Relaxed surfaces of Y4P3 (R-3m)

Miller indices refer to the conventional cell with roughly a = 4.0 Å, c = 38.0 Å. A slab's termination, or an adsorbate's site, needn't be the most stable one. Unless it was free, the lattice is the bulk crystal's, which may come from another functional.

A (0001) slab with C added as an adsorbate (CP9Y12), relaxed in RPBE with the first 12 atoms held:
22
Lattice="0 6.8836 0 -5.9614 3.4418 0 0 0 24.8033" pbc="T T F"
Y 0 0 6.307
Y -1.987 3.442 6.307
Y -3.974 6.884 6.307
P -1.987 1.147 7.803
P -3.974 4.589 7.803
P 0 4.589 7.803
Y -3.974 2.295 9.546
Y 0 2.295 9.546
Y -1.987 5.736 9.546
P 0 0 11.152
P -1.987 3.442 11.152
P -3.974 6.884 11.152
Y -1.987 1.147 12.757
Y -3.974 4.589 12.798
Y 0 4.589 12.798
P -4.044 2.335 14.506
P -1.987 5.656 14.506
P -5.892 5.777 14.506
Y -0.24 0.138 16.052
Y -1.987 3.165 16.052
Y -3.734 7.022 16.052
C -1.987 1.147 17.045

A (0001) slab with C added as an adsorbate (CP9Y12), relaxed in RPBE with the first 12 atoms held:
22
Lattice="0 6.8836 0 -5.9614 3.4418 0 0 0 24.8033" pbc="T T F"
Y 0 0 6.307
Y -1.987 3.442 6.307
Y -3.974 6.884 6.307
P -1.987 1.147 7.803
P -3.974 4.589 7.803
P 0 4.589 7.803
Y -3.974 2.295 9.546
Y 0 2.295 9.546
Y -1.987 5.736 9.546
P 0 0 11.152
P -1.987 3.442 11.152
P -3.974 6.884 11.152
Y -1.987 1.158 12.749
Y -3.984 4.584 12.749
Y -5.952 8.026 12.749
P -1.987 5.736 14.438
P -3.975 2.294 14.508
P 0 2.294 14.508
Y -1.987 3.484 15.978
Y -3.937 6.862 15.978
Y -0.037 6.862 15.978
C -1.987 5.736 16.392

A (0001) slab with O added as an adsorbate (OP9Y12), relaxed in RPBE with the first 12 atoms held:
22
Lattice="0 6.8836 0 -5.9614 3.4418 0 0 0 24.8033" pbc="T T F"
Y 0 0 6.307
Y -1.987 3.442 6.307
Y -3.974 6.884 6.307
P -1.987 1.147 7.803
P -3.974 4.589 7.803
P 0 4.589 7.803
Y -3.974 2.295 9.546
Y 0 2.295 9.546
Y -1.987 5.736 9.546
P 0 0 11.152
P -1.987 3.442 11.152
P -3.974 6.884 11.152
Y -1.987 1.147 12.73
Y -3.974 4.589 12.769
Y 0 4.589 12.769
P -4.022 2.322 14.505
P -1.987 5.681 14.505
P -5.914 5.764 14.505
Y -0.23 0.133 16.069
Y -1.987 3.176 16.069
Y -3.744 7.016 16.069
O -1.987 1.147 16.929
